Relaxed surfaces of HfS (P-6m2)

Miller indices refer to the conventional cell with roughly a = 3.4 Å, c = 3.4 Å. A slab's termination, or an adsorbate's site, needn't be the most stable one. Unless it was free, the lattice is the bulk crystal's, which may come from another functional.

A (0001) slab (10 Hf and 10 S atoms), relaxed in r2SCAN:
20
Lattice="3.3928 0 0 0 5.8765 0 0 0 32.1757" pbc="T T F"
S 1.696 4.767 7.562
Hf 0 0.02 9.103
Hf 1.696 2.96 9.222
S 0 1.963 10.938
S 1.696 4.922 10.93
Hf 0 0.019 12.65
Hf 1.696 2.942 12.638
S 0 1.972 14.373
S 1.696 4.908 14.366
Hf 0 0.012 16.086
Hf 1.696 2.95 16.09
S 0 1.97 17.81
S 1.696 4.91 17.802
Hf 0 0.004 19.538
Hf 1.696 2.957 19.526
S 0 1.984 21.246
S 1.696 4.902 21.237
Hf 0 0.022 22.954
Hf 1.696 2.958 23.073
S 0 1.829 24.614
